Relaxed structures: P63mc GaN(10-10) on P63mc BeO(0001)A

3 cells of GaN(10-10) on 8 of BeO(0001)A, with [0001] along [11-20]; the film is strained by +3.8% and −2.4% in the plane and +0.0% along its normal. The learned potential PET-MAD placed the film on the substrate, for up to three pairs of terminations. DFT then relaxed up to 6 Å on each side of the interface, with the rest of the substrate held and the rest of the film rigid, and the same atoms of each slab alone.

The strained slab of P63mc GaN(10-10) alone (42 Ga and 42 N atoms), relaxed in r2SCAN+rVV10:
84
Lattice="5.3774 0 0 0 9.3139 0 0 0 30.72" pbc="T T F"
N 2.421 0.838 6.672
N 2.421 3.943 6.672
N 2.421 7.047 6.672
Ga 4.216 0.838 6.923
Ga 4.216 3.943 6.923
Ga 4.216 7.047 6.923
Ga 1.726 2.39 7.464
N 5.119 2.39 7.539
Ga 1.726 5.495 7.464
N 5.119 5.495 7.539
Ga 1.726 8.6 7.464
N 5.119 8.6 7.539
N 2.4 2.391 9.384
Ga 4.371 2.39 9.431
N 2.4 5.495 9.384
Ga 4.371 5.495 9.431
N 2.4 8.6 9.384
Ga 4.371 8.599 9.431
Ga 1.719 0.838 10.299
N 5.098 0.838 10.317
Ga 1.719 3.943 10.299
N 5.098 3.942 10.317
Ga 1.719 7.048 10.299
N 5.098 7.047 10.317
N 2.402 0.84 12.133
Ga 4.39 0.836 12.14
N 2.402 3.945 12.133
Ga 4.39 3.941 12.14
N 2.402 7.05 12.133
Ga 4.39 7.046 12.14
Ga 1.702 2.392 13.068
N 5.091 2.39 13.076
Ga 1.702 5.497 13.068
N 5.091 5.494 13.076
Ga 1.702 8.601 13.068
N 5.091 8.599 13.076
N 2.402 2.393 14.889
Ga 4.39 2.389 14.896
N 2.402 5.497 14.889
Ga 4.39 5.493 14.896
N 2.402 8.602 14.889
Ga 4.39 8.598 14.896
Ga 1.702 0.84 15.825
N 5.091 0.837 15.832
Ga 1.702 3.944 15.825
N 5.091 3.942 15.832
Ga 1.702 7.049 15.825
N 5.091 7.047 15.832
N 2.402 0.84 17.645
N 2.402 3.945 17.645
N 2.402 7.05 17.645
Ga 4.39 0.836 17.652
Ga 4.39 3.941 17.652
Ga 4.39 7.046 17.652
Ga 1.702 2.392 18.581
N 5.091 2.39 18.588
Ga 1.702 5.497 18.581
N 5.091 5.494 18.588
Ga 1.702 8.601 18.581
N 5.091 8.599 18.588
N 2.41 2.391 20.404
Ga 4.406 2.39 20.419
N 2.41 5.495 20.404
Ga 4.406 5.494 20.419
N 2.41 8.6 20.404
Ga 4.406 8.599 20.419
Ga 1.68 0.839 21.283
N 5.088 0.837 21.339
Ga 1.68 3.943 21.283
N 5.088 3.942 21.339
Ga 1.68 7.048 21.283
N 5.088 7.047 21.339
N 2.428 0.839 23.18
N 2.428 3.943 23.18
N 2.428 7.048 23.18
Ga 4.412 0.837 23.251
Ga 4.412 3.942 23.251
Ga 4.412 7.046 23.251
Ga 1.523 2.391 23.789
Ga 1.523 5.496 23.789
Ga 1.523 8.601 23.789
N 5.107 2.389 24.053
N 5.107 5.494 24.053
N 5.107 8.598 24.053

The interface (72 Be, 42 Ga, 42 N and 72 O atoms), relaxed in r2SCAN+rVV10:
228
Lattice="5.3774 0 0 0 9.3139 0 0 0 51.2" pbc="T T F"
O 1.344 0.777 6.645
O 2.69 3.108 6.644
O 5.375 3.108 6.645
O 4.032 5.434 6.645
O 0.001 7.765 6.644
O 2.686 7.765 6.645
Be 4.032 3.884 7.049
Be 1.343 8.541 7.049
Be 0.241 1.694 7.165
Be 2.448 1.693 7.162
Be 1.343 3.609 7.16
Be 2.929 6.351 7.165
Be 5.137 6.35 7.162
Be 4.032 8.266 7.16
O 2.703 1.545 8.741
O 5.363 1.545 8.741
O 1.344 3.898 8.74
O 0.014 6.202 8.741
O 2.674 6.202 8.741
O 4.033 8.555 8.74
O 4.032 3.882 8.79
O 1.344 8.539 8.79
Be 1.344 0.745 9.298
Be 4.033 0.777 9.295
Be 2.716 3.122 9.298
Be 5.35 3.122 9.298
Be 1.345 5.434 9.295
Be 4.033 5.402 9.298
Be 0.028 7.779 9.298
Be 2.661 7.779 9.298
O 1.344 0.776 10.933
O 4.033 0.776 10.933
O 0 3.105 10.933
O 2.689 3.105 10.933
O 1.344 5.433 10.933
O 4.033 5.433 10.933
O 0 7.762 10.933
O 2.689 7.762 10.933
Be 0 1.552 11.466
Be 2.689 1.552 11.466
Be 1.344 3.881 11.466
Be 4.033 3.881 11.466
Be 0 6.209 11.466
Be 2.689 6.209 11.466
Be 1.344 8.538 11.466
Be 4.033 8.538 11.466
O 0 1.552 13.116
O 2.689 1.552 13.116
O 1.344 3.881 13.116
O 4.033 3.881 13.116
O 0 6.209 13.116
O 2.689 6.209 13.116
O 1.344 8.538 13.116
O 4.033 8.538 13.116
Be 1.344 0.776 13.649
Be 4.033 0.776 13.649
Be 0 3.105 13.649
Be 2.689 3.105 13.649
Be 1.344 5.433 13.649
Be 4.033 5.433 13.649
Be 0 7.762 13.649
Be 2.689 7.762 13.649
O 1.344 0.776 15.299
O 4.033 0.776 15.299
O 0 3.105 15.299
O 2.689 3.105 15.299
O 1.344 5.433 15.299
O 4.033 5.433 15.299
O 0 7.762 15.299
O 2.689 7.762 15.299
Be 0 1.552 15.832
Be 2.689 1.552 15.832
Be 1.344 3.881 15.832
Be 4.033 3.881 15.832
Be 0 6.209 15.832
Be 2.689 6.209 15.832
Be 1.344 8.538 15.832
Be 4.033 8.538 15.832
O 0 1.552 17.482
O 2.689 1.552 17.482
O 1.344 3.881 17.482
O 4.033 3.881 17.482
O 0 6.209 17.482
O 2.689 6.209 17.482
O 1.344 8.538 17.482
O 4.033 8.538 17.482
Be 1.344 0.776 18.015
Be 4.033 0.776 18.015
Be 0 3.105 18.015
Be 2.689 3.105 18.015
Be 1.344 5.433 18.015
Be 4.033 5.433 18.015
Be 0 7.762 18.015
Be 2.689 7.762 18.015
O 1.344 0.776 19.665
O 4.033 0.776 19.665
O 0 3.105 19.665
O 2.689 3.105 19.665
O 1.344 5.433 19.665
O 4.033 5.433 19.665
O 0 7.762 19.665
O 2.689 7.762 19.665
Be 0 1.552 20.198
Be 2.689 1.552 20.198
Be 1.344 3.881 20.198
Be 4.033 3.881 20.198
Be 0 6.209 20.198
Be 2.689 6.209 20.198
Be 1.344 8.538 20.198
Be 4.033 8.538 20.198
O 0.016 1.534 21.848
O 2.677 1.533 21.849
O 1.348 3.911 21.811
O 4.037 3.852 21.789
O 0.007 6.213 21.857
O 2.686 6.211 21.854
O 4.038 8.517 21.867
O 1.343 8.55 21.874
Be 0.021 3.1 22.306
Be 2.677 3.102 22.305
Be 4.037 0.772 22.358
Be 4.038 5.389 22.36
Be 1.344 5.472 22.434
Be 0.041 7.75 22.42
Be 2.655 7.754 22.404
Be 1.345 0.772 22.502
O 0.082 3.127 23.901
O 2.63 3.129 23.904
O 4.038 5.259 23.936
O 4.039 0.721 23.987
O 1.344 5.479 24.148
O 0.027 7.773 24.104
O 2.667 7.781 24.056
Be 4.037 8.505 24.242
O 1.352 0.823 24.276
Be 1.354 3.932 24.326
Be 4.048 3.67 24.464
Be 2.806 1.681 24.626
Be 2.851 6.223 24.637
Be 5.277 1.686 24.657
Be 5.159 6.228 24.691
Be 1.381 8.573 24.912
O 4.072 2.403 25.6
O 3.964 6.538 25.804
N 1.538 8.517 26.776
N 1.535 2.344 27.043
N 1.559 5.432 27.125
Ga 3.417 2.364 27.33
Ga 3.385 8.428 27.345
Ga 3.441 5.527 27.354
Ga 0.849 0.778 27.858
Ga 0.835 6.973 27.94
N 4.223 0.717 27.994
Ga 0.856 3.882 27.962
N 4.241 3.929 28.081
N 4.261 7.035 28.265
N 1.535 0.75 29.771
N 1.547 7.012 29.836
Ga 3.526 0.761 29.876
N 1.543 3.876 29.859
Ga 3.524 3.896 29.904
Ga 3.52 6.998 30.009
Ga 0.857 2.315 30.758
N 4.232 2.317 30.786
Ga 0.854 5.436 30.772
N 4.243 5.425 30.843
Ga 0.846 8.547 30.777
N 4.24 8.57 30.847
N 1.538 2.333 32.616
Ga 3.526 2.329 32.623
N 1.538 5.437 32.616
Ga 3.526 5.433 32.623
N 1.538 8.542 32.616
Ga 3.526 8.538 32.623
Ga 0.838 0.78 33.552
N 4.227 0.777 33.559
Ga 0.838 3.884 33.552
N 4.227 3.882 33.559
Ga 0.838 6.989 33.552
N 4.227 6.987 33.559
N 1.538 0.78 35.372
Ga 3.526 0.776 35.38
N 1.538 3.885 35.372
Ga 3.526 3.881 35.38
N 1.538 6.99 35.372
Ga 3.526 6.986 35.38
Ga 0.838 2.332 36.308
N 4.227 2.33 36.315
Ga 0.838 5.437 36.308
N 4.227 5.434 36.315
Ga 0.838 8.541 36.308
N 4.227 8.539 36.315
N 1.538 2.333 38.128
Ga 3.526 2.329 38.136
N 1.538 5.437 38.128
Ga 3.526 5.433 38.136
N 1.538 8.542 38.128
Ga 3.526 8.538 38.136
Ga 0.838 0.78 39.064
N 4.227 0.777 39.071
Ga 0.838 3.884 39.064
N 4.227 3.882 39.071
Ga 0.838 6.989 39.064
N 4.227 6.987 39.071
N 1.546 0.778 40.888
Ga 3.542 0.777 40.902
N 1.546 3.883 40.888
Ga 3.542 3.882 40.902
N 1.546 6.987 40.888
Ga 3.542 6.987 40.902
Ga 0.816 2.331 41.766
N 4.224 2.329 41.822
Ga 0.816 5.436 41.766
N 4.224 5.434 41.822
Ga 0.816 8.54 41.766
N 4.224 8.539 41.822
N 1.564 2.331 43.664
Ga 3.549 2.329 43.734
N 1.564 5.436 43.664
Ga 3.549 5.434 43.734
N 1.564 8.54 43.664
Ga 3.549 8.539 43.734
Ga 0.659 0.779 44.273
Ga 0.659 3.884 44.273
Ga 0.659 6.988 44.273
N 4.243 0.777 44.536
N 4.243 3.882 44.536
N 4.243 6.986 44.536
